Relaxed crystal structures

Ti2Ta2N3 (R-3m), relaxed in r2SCAN:
{"group": "R-3m", "cell": {"a": 3.027, "c": 29.514}, "sites": [["Ta", "6c", 0, 0, 0.1256], ["Ti", "6c", 0, 0, 0.2924], ["N", "3a", 0, 0, 0], ["N", "6c", 0, 0, 0.4162]]}

Ti2WN2 (P4/nmm), relaxed in r2SCAN:
{"group": "P4/nmm", "origin": 2, "cell": {"a": 3.039, "c": 11.816}, "sites": [["W", "2c", 0.25, 0.25, 0.0648], ["N", "2c", 0.25, 0.25, 0.2391], ["Ti", "2c", 0.25, 0.25, 0.7698], ["Ti", "2c", 0.25, 0.25, 0.4069], ["N", "2c", 0.25, 0.25, 0.5883]]}

Ti3Ta3N5 (C2/m), relaxed in r2SCAN:
{"group": "C2/m", "cell": {"a": 5.225, "b": 9.044, "c": 10.193, "beta": 99.89}, "sites": [["Ta", "4i", 0.371, 0, 0.1252], ["Ta", "8j", 0.3774, 0.3356, 0.125], ["Ti", "4i", 0.793, 0, 0.3818], ["Ti", "8j", 0.7926, 0.334, 0.3793], ["N", "2a", 0, 0, 0], ["N", "4i", 0.0864, 0, 0.2618], ["N", "8j", 0.0843, 0.3332, 0.2524], ["N", "2d", 0, 0.5, 0.5], ["N", "4h", 0, 0.1677, 0.5]]}

Ti3Ta3N5 (P63mc), relaxed in r2SCAN:
{"group": "P6_3mc", "cell": {"a": 3.003, "c": 30.266}, "sites": [["Ta", "2a", 0, 0, 0], ["Ta", "2b", "1/3", "2/3", 0.6682], ["Ta", "2b", "1/3", "2/3", 0.9191], ["Ti", "2b", "1/3", "2/3", 0.0813], ["Ti", "2b", "1/3", "2/3", 0.2559], ["Ti", "2a", 0, 0, 0.334], ["N", "2b", "1/3", "2/3", 0.5422], ["N", "2a", 0, 0, 0.1234], ["N", "2a", 0, 0, 0.2125], ["N", "2b", "1/3", "2/3", 0.7946], ["N", "2b", "1/3", "2/3", 0.3761]]}

Ti5Ta5N8 (P63/mmc), relaxed in r2SCAN:
{"group": "P6_3/mmc", "cell": {"a": 3.007, "c": 50.103}, "sites": [["Ti", "2a", 0, 0, 0], ["Ti", "4f", "1/3", "2/3", 0.6499], ["Ti", "4f", "1/3", "2/3", 0.1972], ["Ta", "4f", "1/3", "2/3", 0.5502], ["Ta", "4e", 0, 0, 0.0988], ["Ta", "2b", 0, 0, 0.25], ["N", "4f", "1/3", "2/3", 0.0246], ["N", "4f", "1/3", "2/3", 0.1245], ["N", "4e", 0, 0, 0.1739], ["N", "4f", "1/3", "2/3", 0.7231]]}

Ti5Ta4N7 (R-3m), relaxed in r2SCAN:
{"group": "R-3m", "cell": {"a": 3.022, "c": 66.382}, "sites": [["Ti", "3a", 0, 0, 0], ["Ti", "6c", 0, 0, 0.3698], ["Ti", "6c", 0, 0, 0.185], ["Ta", "6c", 0, 0, 0.259], ["Ta", "6c", 0, 0, 0.4442], ["N", "6c", 0, 0, 0.3149], ["N", "6c", 0, 0, 0.0551], ["N", "6c", 0, 0, 0.1298], ["N", "3b", 0, 0, 0.5]]}

Ti8Ta6N11 (R-3m), relaxed in r2SCAN:
{"group": "R-3m", "cell": {"a": 3.018, "c": 103.446}, "sites": [["Ti", "6c", 0, 0, 0.3215], ["Ti", "6c", 0, 0, 0.0838], ["Ti", "6c", 0, 0, 0.4405], ["Ti", "6c", 0, 0, 0.2027], ["Ta", "6c", 0, 0, 0.0359], ["Ta", "6c", 0, 0, 0.2739], ["Ta", "6c", 0, 0, 0.1549], ["N", "3a", 0, 0, 0], ["N", "6c", 0, 0, 0.357], ["N", "6c", 0, 0, 0.4051], ["N", "6c", 0, 0, 0.238], ["N", "6c", 0, 0, 0.1191], ["N", "6c", 0, 0, 0.4759]]}

Ti3Ta2N4 (P-3m1), relaxed in r2SCAN:
{"group": "P-3m1", "cell": {"a": 3.018, "c": 24.594}, "sites": [["Ti", "2d", "1/3", "2/3", 0.9506], ["Ti", "2c", 0, 0, 0.352], ["Ti", "2d", "1/3", "2/3", 0.4509], ["Ta", "2c", 0, 0, 0.1512], ["Ta", "2d", "1/3", "2/3", 0.7501], ["N", "1a", 0, 0, 0], ["N", "2d", "1/3", "2/3", 0.0996], ["N", "2d", "1/3", "2/3", 0.3016], ["N", "2d", "1/3", "2/3", 0.5992], ["N", "1b", 0, 0, 0.5]]}

Ti3Ta2N4 (C2), relaxed in r2SCAN:
{"group": "C2", "cell": {"a": 5.21, "b": 9.037, "c": 24.75, "beta": 94.15}, "sites": [["Ta", "4c", 0.3487, 0, 0.0509], ["Ta", "4c", 0.343, 0.3373, 0.0495], ["Ta", "4c", 0.3481, 0.67, 0.049], ["Ta", "4c", 0.7179, 0.0015, 0.1505], ["Ta", "4c", 0.7016, 0.3282, 0.1499], ["Ta", "4c", 0.7172, 0.6579, 0.1491], ["Ti", "4c", 0.0824, -0.0033, 0.2548], ["Ti", "4c", 0.0835, 0.328, 0.2532], ["Ti", "4c", 0.0813, 0.6625, 0.2548], ["Ti", "4c", 0.4489, -0.003, 0.3515], ["Ti", "4c", 0.4476, 0.3287, 0.3518], ["Ti", "4c", 0.4502, 0.662, 0.3518], ["Ti", "4c", 0.8168, -0.0041, 0.451], ["Ti", "4c", 0.8162, 0.3295, 0.4507], ["Ti", "4c", 0.8166, 0.662, 0.4514], ["N", "2a", 0, 0.002, 0], ["N", "4c", 0.0294, 0.3322, 0.0999], ["N", "4c", 0.3993, -0.0074, 0.2036], ["N", "4c", 0.3923, 0.3294, 0.2037], ["N", "4c", 0.4022, 0.6651, 0.2038], ["N", "4c", 0.7647, -0.0044, 0.3023], ["N", "4c", 0.766, 0.3289, 0.3024], ["N", "4c", 0.7652, 0.663, 0.3024], ["N", "4c", 0.1329, -0.0043, 0.4014], ["N", "4c", 0.1326, 0.3292, 0.4015], ["N", "4c", 0.1328, 0.6625, 0.4015], ["N", "2b", 0, 0.1629, 0.5], ["N", "2b", 0, 0.4952, 0.5], ["N", "2b", 0, 0.8294, 0.5]]}
